Relaxed structures from a DFT study of HfCp2Me2 adsorbed on diamond(100)-(2×1), with one H on each dimer atom

They can include metastable forms and reference structures, such as a clean host or a free molecule. Learned potentials proposed many of the starting structures, and made any amorphous part.

A slab (C140H48Hf), relaxed in r2SCAN+rVV10 with the first 64 atoms held:
189
Lattice="10.0616 0 0 0 10.0616 0 0 0 29" pbc="T T F"
H 0 0.053 5.001
H 2.515 0.054 5
H 5.031 0.055 5
H 7.546 0.054 5
H 0 2.539 5.028
H 2.516 2.54 5.028
H 5.031 2.541 5.029
H 7.546 2.54 5.028
H 0 5.085 5
H 2.516 5.085 5
H 5.031 5.085 5.001
H 7.546 5.085 5
H 0 7.57 5.028
H 2.517 7.57 5.029
H 5.031 7.57 5.028
H 7.545 7.57 5.029
C 0 0.473 6.012
C 2.515 0.473 6.011
C 5.031 0.474 6.012
C 7.546 0.473 6.011
C 0 2.096 6.029
C 2.515 2.097 6.029
C 5.031 2.097 6.03
C 7.546 2.097 6.029
C 0 5.504 6.012
C 2.515 5.504 6.012
C 5.031 5.504 6.012
C 7.546 5.504 6.012
C 0 7.127 6.03
C 2.516 7.127 6.03
C 5.031 7.127 6.029
C 7.546 7.127 6.03
C 1.258 0.11 6.818
C 3.773 0.11 6.818
C 6.288 0.11 6.818
C 8.804 0.11 6.818
C 1.258 2.446 6.843
C 3.773 2.446 6.844
C 6.289 2.446 6.844
C 8.804 2.446 6.843
C 1.258 5.141 6.818
C 3.773 5.141 6.819
C 6.288 5.141 6.819
C 8.804 5.141 6.818
C 1.258 7.477 6.843
C 3.774 7.477 6.843
C 6.288 7.477 6.843
C 8.804 7.477 6.843
C 1.258 3.808 7.638
C 3.773 3.808 7.638
C 6.289 3.808 7.638
C 8.804 3.808 7.638
C 1.258 8.839 7.638
C 3.773 8.839 7.638
C 6.288 8.839 7.638
C 8.804 8.839 7.638
C 1.258 1.258 7.823
C 3.773 1.258 7.823
C 6.288 1.258 7.823
C 8.804 1.258 7.823
C 1.258 6.289 7.823
C 3.773 6.289 7.824
C 6.288 6.289 7.824
C 8.804 6.289 7.823
C 0 3.809 8.563
C 2.515 3.809 8.563
C 5.031 3.808 8.563
C 7.546 3.809 8.563
C 0 8.839 8.563
C 2.515 8.839 8.563
C 5.031 8.839 8.563
C 7.546 8.839 8.563
C 0 1.261 8.675
C 2.515 1.26 8.675
C 5.031 1.261 8.675
C 7.546 1.261 8.675
C 0 6.292 8.675
C 2.515 6.292 8.675
C 5.031 6.292 8.675
C 7.546 6.292 8.675
C 0 2.556 9.456
C 2.515 2.555 9.456
C 5.031 2.556 9.457
C 7.546 2.556 9.457
C 0 7.587 9.457
C 2.515 7.587 9.457
C 5.031 7.587 9.457
C 7.546 7.587 9.457
C 0 0.008 9.569
C 2.515 0.008 9.569
C 5.031 0.008 9.569
C 7.546 0.008 9.569
C 0 5.039 9.568
C 2.515 5.039 9.568
C 5.031 5.039 9.568
C 7.546 5.039 9.569
C 1.257 2.558 10.308
C 3.773 2.558 10.307
C 6.289 2.558 10.308
C 8.804 2.558 10.308
C 1.258 7.589 10.308
C 3.773 7.589 10.308
C 6.289 7.589 10.308
C 8.804 7.589 10.308
C 1.258 0.009 10.495
C 3.773 0.009 10.495
C 6.288 0.009 10.495
C 8.804 0.009 10.495
C 1.258 5.04 10.493
C 3.773 5.04 10.493
C 6.289 5.04 10.494
C 8.804 5.04 10.494
C 1.257 1.371 11.289
C 3.773 1.371 11.289
C 6.288 1.371 11.289
C 8.804 1.371 11.29
C 1.257 3.707 11.312
C 3.773 3.707 11.311
C 6.289 3.707 11.313
C 8.804 3.707 11.313
C 1.257 6.402 11.289
C 3.773 6.401 11.288
C 6.29 6.402 11.288
C 8.804 6.402 11.289
C 1.258 8.737 11.314
C 3.773 8.737 11.314
C 6.289 8.737 11.314
C 8.804 8.738 11.314
C 0 1.722 12.103
C 2.515 1.721 12.102
C 5.03 1.721 12.103
C 7.546 1.722 12.104
C 0 3.345 12.12
C 2.515 3.344 12.116
C 5.03 3.345 12.119
C 7.546 3.345 12.12
C 0 6.752 12.103
C 2.515 6.751 12.101
C 5.032 6.75 12.1
C 7.547 6.752 12.103
C 0 8.374 12.121
C 2.515 8.374 12.121
C 5.031 8.373 12.121
C 7.546 8.374 12.12
H 0 1.28 13.105
H 2.514 1.274 13.102
H 5.029 1.276 13.103
H 7.547 1.277 13.105
H 2.514 3.772 13.124
H 5.028 3.772 13.127
H 7.55 3.771 13.13
H 10.06 3.766 13.131
H -0.001 6.312 13.106
H 2.512 6.31 13.102
H 5.037 6.302 13.097
H 7.549 6.314 13.106
H 0 8.792 13.133
H 2.515 8.79 13.134
H 5.032 8.793 13.133
H 7.546 8.791 13.133
H 6.271 5.225 14.654
H 3.524 2.608 14.814
H 6.205 2.635 14.886
H 4.04 6.871 14.92
H 2.227 4.894 15.116
C 4.136 2.494 15.696
C 5.55 2.49 15.731
C 6.439 5.348 15.73
C 3.611 6.488 15.832
C 2.669 5.439 15.937
H 6.604 6.417 15.904
H 7.37 4.819 15.963
C 3.668 2.29 17.02
Hf 4.755 4.541 16.974
C 5.953 2.305 17.07
C 3.917 6.932 17.137
H 2.635 2.222 17.323
C 2.386 5.245 17.314
H 6.97 2.299 17.43
H 4.634 7.697 17.391
H 1.689 4.531 17.725
C 4.793 2.174 17.866
C 3.154 6.174 18.051
H 4.772 2.038 18.936
H 6.658 4.327 19.045
C 5.716 4.881 18.971
H 5.943 5.944 19.107
H 3.176 6.268 19.125
H 5.104 4.577 19.826

A slab (C140H48Hf), relaxed in r2SCAN+rVV10 with the first 64 atoms held:
189
Lattice="10.0616 0 0 0 10.0616 0 0 0 29" pbc="T T F"
H 0 0.053 5.001
H 2.515 0.054 5
H 5.031 0.055 5
H 7.546 0.054 5
H 0 2.539 5.028
H 2.516 2.54 5.028
H 5.031 2.541 5.029
H 7.546 2.54 5.028
H 0 5.085 5
H 2.516 5.085 5
H 5.031 5.085 5.001
H 7.546 5.085 5
H 0 7.57 5.028
H 2.517 7.57 5.029
H 5.031 7.57 5.028
H 7.545 7.57 5.029
C 0 0.473 6.012
C 2.515 0.473 6.011
C 5.031 0.474 6.012
C 7.546 0.473 6.011
C 0 2.096 6.029
C 2.515 2.097 6.029
C 5.031 2.097 6.03
C 7.546 2.097 6.029
C 0 5.504 6.012
C 2.515 5.504 6.012
C 5.031 5.504 6.012
C 7.546 5.504 6.012
C 0 7.127 6.03
C 2.516 7.127 6.03
C 5.031 7.127 6.029
C 7.546 7.127 6.03
C 1.258 0.11 6.818
C 3.773 0.11 6.818
C 6.288 0.11 6.818
C 8.804 0.11 6.818
C 1.258 2.446 6.843
C 3.773 2.446 6.844
C 6.289 2.446 6.844
C 8.804 2.446 6.843
C 1.258 5.141 6.818
C 3.773 5.141 6.819
C 6.288 5.141 6.819
C 8.804 5.141 6.818
C 1.258 7.477 6.843
C 3.774 7.477 6.843
C 6.288 7.477 6.843
C 8.804 7.477 6.843
C 1.258 3.808 7.638
C 3.773 3.808 7.638
C 6.289 3.808 7.638
C 8.804 3.808 7.638
C 1.258 8.839 7.638
C 3.773 8.839 7.638
C 6.288 8.839 7.638
C 8.804 8.839 7.638
C 1.258 1.258 7.823
C 3.773 1.258 7.823
C 6.288 1.258 7.823
C 8.804 1.258 7.823
C 1.258 6.289 7.823
C 3.773 6.289 7.824
C 6.288 6.289 7.824
C 8.804 6.289 7.823
C 0 3.809 8.563
C 2.515 3.809 8.563
C 5.031 3.809 8.563
C 7.546 3.809 8.563
C 0 8.839 8.563
C 2.515 8.839 8.563
C 5.031 8.839 8.563
C 7.546 8.839 8.563
C 0 1.261 8.675
C 2.515 1.261 8.675
C 5.031 1.261 8.675
C 7.546 1.261 8.675
C 0 6.292 8.674
C 2.515 6.292 8.675
C 5.031 6.292 8.675
C 7.546 6.292 8.675
C 0 2.556 9.456
C 2.515 2.556 9.456
C 5.031 2.555 9.457
C 7.546 2.555 9.457
C 0 7.586 9.456
C 2.515 7.586 9.457
C 5.031 7.587 9.457
C 7.546 7.587 9.457
C 0 0.008 9.569
C 2.515 0.009 9.569
C 5.031 0.009 9.569
C 7.546 0.008 9.569
C 0 5.039 9.568
C 2.515 5.039 9.569
C 5.031 5.039 9.569
C 7.546 5.039 9.569
C 1.257 2.558 10.307
C 3.773 2.558 10.308
C 6.289 2.558 10.308
C 8.804 2.558 10.308
C 1.257 7.589 10.308
C 3.773 7.589 10.308
C 6.288 7.589 10.308
C 8.804 7.589 10.308
C 1.258 0.009 10.494
C 3.773 0.009 10.494
C 6.289 0.009 10.494
C 8.804 0.009 10.494
C 1.257 5.04 10.494
C 3.773 5.04 10.494
C 6.288 5.04 10.494
C 8.804 5.04 10.494
C 1.257 1.371 11.288
C 3.772 1.371 11.289
C 6.288 1.371 11.29
C 8.805 1.371 11.289
C 1.257 3.707 11.311
C 3.773 3.707 11.312
C 6.288 3.707 11.312
C 8.804 3.707 11.313
C 1.258 6.402 11.289
C 3.773 6.402 11.29
C 6.288 6.402 11.29
C 8.804 6.402 11.289
C 1.258 8.737 11.313
C 3.772 8.738 11.312
C 6.289 8.738 11.313
C 8.805 8.737 11.313
C 0 1.721 12.103
C 2.514 1.722 12.102
C 5.03 1.722 12.103
C 7.547 1.723 12.101
C 0 3.344 12.119
C 2.514 3.346 12.118
C 5.031 3.347 12.119
C 7.546 3.346 12.119
C 0 6.752 12.103
C 2.515 6.752 12.103
C 5.031 6.753 12.104
C 7.546 6.752 12.103
C 0 8.375 12.12
C 2.515 8.374 12.119
C 5.03 8.376 12.118
C 7.547 8.374 12.119
H 0.003 1.279 13.105
H 2.508 1.275 13.102
H 5.027 1.278 13.105
H 7.553 1.281 13.104
H 0.001 3.765 13.13
H 2.51 3.774 13.125
H 5.032 3.773 13.127
H 7.547 3.769 13.129
H 0 6.313 13.106
H 2.515 6.313 13.106
H 5.032 6.312 13.107
H 7.546 6.314 13.107
H 0.002 8.794 13.132
H 2.511 8.79 13.131
H 5.027 8.801 13.127
H 7.553 8.785 13.131
H 3.556 2.569 14.74
H 6.608 10.038 14.691
H 3.042 9.97 14.847
H 6.22 2.577 15.038
H 4.854 8.099 15.306
C 4.09 2.732 15.663
C 6.421 9.639 15.677
C 5.493 2.72 15.824
C 2.868 10.006 15.929
C 5.502 8.612 15.999
H 1.993 0.583 16.088
H 2.607 8.988 16.239
C 3.506 2.945 16.932
C 7.061 10.043 16.876
Hf 4.671 0.697 17.034
H 7.825 0.738 16.961
H 2.448 2.966 17.145
C 5.775 2.927 17.199
C 5.555 8.403 17.392
H 6.755 2.982 17.646
C 4.544 3.076 17.878
C 6.519 9.284 17.935
H 4.946 7.709 17.95
H 4.42 3.231 18.938
H 6.777 9.372 18.979
C 3.871 0.417 19.108
H 2.953 0.998 19.245
H 3.629 9.427 19.292
H 4.56 0.725 19.902

A slab (C140H48Hf), relaxed in r2SCAN+rVV10 with the first 64 atoms held:
189
Lattice="10.0616 0 0 0 10.0616 0 0 0 29" pbc="T T F"
H 0 0.053 5.001
H 2.515 0.054 5
H 5.031 0.055 5
H 7.546 0.054 5
H 0 2.539 5.028
H 2.516 2.54 5.028
H 5.031 2.541 5.029
H 7.546 2.54 5.028
H 0 5.085 5
H 2.516 5.085 5
H 5.031 5.085 5.001
H 7.546 5.085 5
H 0 7.57 5.028
H 2.517 7.57 5.029
H 5.031 7.57 5.028
H 7.545 7.57 5.029
C 0 0.473 6.012
C 2.515 0.473 6.011
C 5.031 0.474 6.012
C 7.546 0.473 6.011
C 0 2.096 6.029
C 2.515 2.097 6.029
C 5.031 2.097 6.03
C 7.546 2.097 6.029
C 0 5.504 6.012
C 2.515 5.504 6.012
C 5.031 5.504 6.012
C 7.546 5.504 6.012
C 0 7.127 6.03
C 2.516 7.127 6.03
C 5.031 7.127 6.029
C 7.546 7.127 6.03
C 1.258 0.11 6.818
C 3.773 0.11 6.818
C 6.288 0.11 6.818
C 8.804 0.11 6.818
C 1.258 2.446 6.843
C 3.773 2.446 6.844
C 6.289 2.446 6.844
C 8.804 2.446 6.843
C 1.258 5.141 6.818
C 3.773 5.141 6.819
C 6.288 5.141 6.819
C 8.804 5.141 6.818
C 1.258 7.477 6.843
C 3.774 7.477 6.843
C 6.288 7.477 6.843
C 8.804 7.477 6.843
C 1.258 3.808 7.638
C 3.773 3.808 7.638
C 6.289 3.808 7.638
C 8.804 3.808 7.638
C 1.258 8.839 7.638
C 3.773 8.839 7.638
C 6.288 8.839 7.638
C 8.804 8.839 7.638
C 1.258 1.258 7.823
C 3.773 1.258 7.823
C 6.288 1.258 7.823
C 8.804 1.258 7.823
C 1.258 6.289 7.823
C 3.773 6.289 7.824
C 6.288 6.289 7.824
C 8.804 6.289 7.823
C 0 3.809 8.563
C 2.515 3.809 8.563
C 5.031 3.808 8.563
C 7.546 3.809 8.563
C 0 8.839 8.563
C 2.515 8.839 8.564
C 5.031 8.839 8.564
C 7.546 8.839 8.563
C 0 1.261 8.675
C 2.515 1.261 8.675
C 5.031 1.261 8.675
C 7.546 1.261 8.675
C 0 6.292 8.675
C 2.515 6.292 8.675
C 5.031 6.292 8.675
C 7.546 6.292 8.675
C 0 2.556 9.456
C 2.516 2.555 9.456
C 5.031 2.555 9.457
C 7.546 2.555 9.456
C 0 7.586 9.457
C 2.515 7.587 9.457
C 5.031 7.586 9.457
C 7.546 7.586 9.457
C 0 0.008 9.569
C 2.515 0.008 9.569
C 5.031 0.008 9.569
C 7.546 0.008 9.569
C 0 5.039 9.568
C 2.515 5.039 9.569
C 5.031 5.039 9.569
C 7.546 5.039 9.569
C 1.258 2.558 10.307
C 3.774 2.558 10.308
C 6.289 2.558 10.308
C 8.803 2.559 10.307
C 1.258 7.589 10.309
C 3.773 7.589 10.309
C 6.288 7.589 10.309
C 8.804 7.589 10.308
C 1.258 0.009 10.494
C 3.773 0.009 10.495
C 6.288 0.009 10.495
C 8.804 0.009 10.494
C 1.258 5.04 10.493
C 3.773 5.04 10.494
C 6.289 5.04 10.494
C 8.804 5.04 10.494
C 1.258 1.371 11.289
C 3.774 1.371 11.29
C 6.289 1.371 11.29
C 8.803 1.371 11.288
C 1.258 3.707 11.311
C 3.774 3.707 11.311
C 6.289 3.707 11.313
C 8.803 3.707 11.312
C 1.258 6.401 11.289
C 3.773 6.401 11.29
C 6.288 6.401 11.29
C 8.804 6.401 11.289
C 1.258 8.737 11.314
C 3.773 8.737 11.314
C 6.288 8.738 11.314
C 8.804 8.737 11.313
C -0.001 1.723 12.099
C 2.515 1.724 12.102
C 5.031 1.723 12.103
C 7.546 1.722 12.103
C 0 3.345 12.118
C 2.516 3.345 12.116
C 5.032 3.346 12.12
C 7.546 3.345 12.12
C 0 6.751 12.103
C 2.515 6.751 12.103
C 5.031 6.751 12.104
C 7.546 6.751 12.103
C -0.001 8.373 12.119
C 2.515 8.374 12.12
C 5.031 8.374 12.12
C 7.546 8.374 12.12
H 2.516 1.287 13.106
H 5.034 1.287 13.108
H 7.546 1.281 13.106
H 10.057 1.28 13.1
H 2.522 3.766 13.125
H 5.033 3.763 13.131
H 7.546 3.764 13.132
H 10.057 3.768 13.127
H 0 6.311 13.106
H 2.516 6.313 13.107
H 5.03 6.31 13.106
H 7.547 6.311 13.106
H 2.515 8.786 13.133
H 5.032 8.792 13.133
H 7.546 8.793 13.132
H 10.059 8.786 13.133
H 0.994 0.157 14.678
H 3.758 2.694 14.79
H 3.665 0.08 14.922
H 1.49 4.262 14.969
H 9.675 2.35 15.171
C 1.543 10.028 15.588
C 2.95 9.971 15.712
C 3.893 2.739 15.876
C 1.051 3.895 15.884
C 0.076 2.878 15.992
H 4.802 2.168 16.102
H 4.082 3.788 16.129
C 0.981 9.766 16.864
Hf 2.145 1.915 17.013
C 3.257 9.694 17.06
H 9.99 9.724 17.095
C 1.381 4.327 17.187
C 9.863 2.686 17.371
H 2.123 5.07 17.437
H 4.247 9.629 17.484
H 9.15 1.991 17.786
C 2.042 9.563 17.772
C 0.603 3.589 18.105
H 1.947 9.368 18.828
H 3.966 1.534 19.133
C 3.046 2.123 19.054
H 3.302 3.17 19.25
H 0.637 3.679 19.179
H 2.394 1.799 19.873

A slab (C140H48Hf), relaxed in r2SCAN+rVV10 with the first 64 atoms held:
189
Lattice="10.0616 0 0 0 10.0616 0 0 0 29" pbc="T T F"
H 0 0.053 5.001
H 2.515 0.054 5
H 5.031 0.055 5
H 7.546 0.054 5
H 0 2.539 5.028
H 2.516 2.54 5.028
H 5.031 2.541 5.029
H 7.546 2.54 5.028
H 0 5.085 5
H 2.516 5.085 5
H 5.031 5.085 5.001
H 7.546 5.085 5
H 0 7.57 5.028
H 2.517 7.57 5.029
H 5.031 7.57 5.028
H 7.545 7.57 5.029
C 0 0.473 6.012
C 2.515 0.473 6.011
C 5.031 0.474 6.012
C 7.546 0.473 6.011
C 0 2.096 6.029
C 2.515 2.097 6.029
C 5.031 2.097 6.03
C 7.546 2.097 6.029
C 0 5.504 6.012
C 2.515 5.504 6.012
C 5.031 5.504 6.012
C 7.546 5.504 6.012
C 0 7.127 6.03
C 2.516 7.127 6.03
C 5.031 7.127 6.029
C 7.546 7.127 6.03
C 1.258 0.11 6.818
C 3.773 0.11 6.818
C 6.288 0.11 6.818
C 8.804 0.11 6.818
C 1.258 2.446 6.843
C 3.773 2.446 6.844
C 6.289 2.446 6.844
C 8.804 2.446 6.843
C 1.258 5.141 6.818
C 3.773 5.141 6.819
C 6.288 5.141 6.819
C 8.804 5.141 6.818
C 1.258 7.477 6.843
C 3.774 7.477 6.843
C 6.288 7.477 6.843
C 8.804 7.477 6.843
C 1.258 3.808 7.638
C 3.773 3.808 7.638
C 6.289 3.808 7.638
C 8.804 3.808 7.638
C 1.258 8.839 7.638
C 3.773 8.839 7.638
C 6.288 8.839 7.638
C 8.804 8.839 7.638
C 1.258 1.258 7.823
C 3.773 1.258 7.823
C 6.288 1.258 7.823
C 8.804 1.258 7.823
C 1.258 6.289 7.823
C 3.773 6.289 7.824
C 6.288 6.289 7.824
C 8.804 6.289 7.823
C 0 3.809 8.563
C 2.515 3.809 8.564
C 5.031 3.809 8.564
C 7.546 3.809 8.563
C 0 8.839 8.563
C 2.515 8.839 8.563
C 5.031 8.839 8.564
C 7.546 8.839 8.563
C 0 1.261 8.675
C 2.515 1.261 8.675
C 5.031 1.261 8.675
C 7.546 1.261 8.675
C 0 6.292 8.675
C 2.515 6.292 8.675
C 5.031 6.292 8.676
C 7.546 6.292 8.675
C 0 2.556 9.457
C 2.516 2.556 9.457
C 5.031 2.556 9.457
C 7.546 2.556 9.457
C 0 7.586 9.456
C 2.515 7.587 9.457
C 5.031 7.587 9.457
C 7.546 7.587 9.457
C 0 0.008 9.568
C 2.516 0.008 9.568
C 5.031 0.008 9.569
C 7.546 0.008 9.568
C 0 5.039 9.569
C 2.515 5.039 9.569
C 5.031 5.039 9.57
C 7.546 5.039 9.569
C 1.258 2.558 10.308
C 3.773 2.558 10.308
C 6.289 2.558 10.309
C 8.804 2.558 10.308
C 1.257 7.589 10.308
C 3.773 7.589 10.309
C 6.288 7.589 10.309
C 8.803 7.589 10.308
C 1.258 0.009 10.493
C 3.773 0.009 10.494
C 6.288 0.009 10.494
C 8.804 0.009 10.493
C 1.258 5.039 10.495
C 3.773 5.04 10.495
C 6.288 5.039 10.495
C 8.804 5.039 10.495
C 1.258 1.371 11.287
C 3.774 1.371 11.288
C 6.289 1.371 11.289
C 8.803 1.371 11.289
C 1.258 3.706 11.315
C 3.773 3.706 11.314
C 6.289 3.706 11.314
C 8.804 3.706 11.314
C 1.258 6.402 11.289
C 3.773 6.402 11.29
C 6.288 6.402 11.29
C 8.803 6.402 11.289
C 1.258 8.738 11.311
C 3.773 8.738 11.313
C 6.288 8.738 11.313
C 8.803 8.738 11.312
C 0 1.72 12.101
C 2.516 1.72 12.1
C 5.032 1.721 12.104
C 7.546 1.721 12.103
C 0 3.343 12.121
C 2.516 3.342 12.121
C 5.031 3.343 12.121
C 7.546 3.343 12.121
C -0.001 6.752 12.102
C 2.515 6.752 12.104
C 5.03 6.753 12.104
C 7.546 6.753 12.103
C -0.001 8.376 12.116
C 2.514 8.376 12.119
C 5.031 8.376 12.121
C 7.546 8.376 12.12
H 2.521 1.271 13.097
H 5.033 1.283 13.106
H 7.545 1.281 13.107
H 10.058 1.279 13.102
H 0 3.759 13.134
H 2.516 3.762 13.133
H 5.031 3.76 13.133
H 7.546 3.761 13.133
H 2.514 6.308 13.104
H 5.031 6.308 13.105
H 7.547 6.311 13.106
H 10.06 6.306 13.103
H 2.513 8.803 13.128
H 5.034 8.802 13.13
H 7.545 8.797 13.131
H 10.059 8.805 13.124
H 3.735 0.197 14.661
H 0.976 7.697 14.802
H 1.519 1.874 14.904
H 3.655 7.668 14.932
H 9.737 9.991 15.129
C 3.901 0.324 15.736
C 1.566 7.574 15.697
C 1.087 1.508 15.823
C 2.979 7.541 15.763
C 0.129 0.476 15.942
H 4.085 1.391 15.904
H 4.824 9.842 15.974
C 1.066 7.384 17.011
Hf 2.201 9.614 16.981
C 1.406 1.961 17.121
C 3.348 7.354 17.111
C 9.91 0.302 17.323
H 0.025 7.34 17.291
H 2.136 2.718 17.364
H 4.357 7.329 17.494
H 9.204 9.665 17.745
C 2.168 7.251 17.882
C 0.635 1.225 18.046
H 2.122 7.12 18.952
C 3.164 9.946 18.978
H 3.406 0.944 19.114
H 0.663 1.33 19.119
H 4.096 9.377 19.056
H 2.544 9.652 19.833
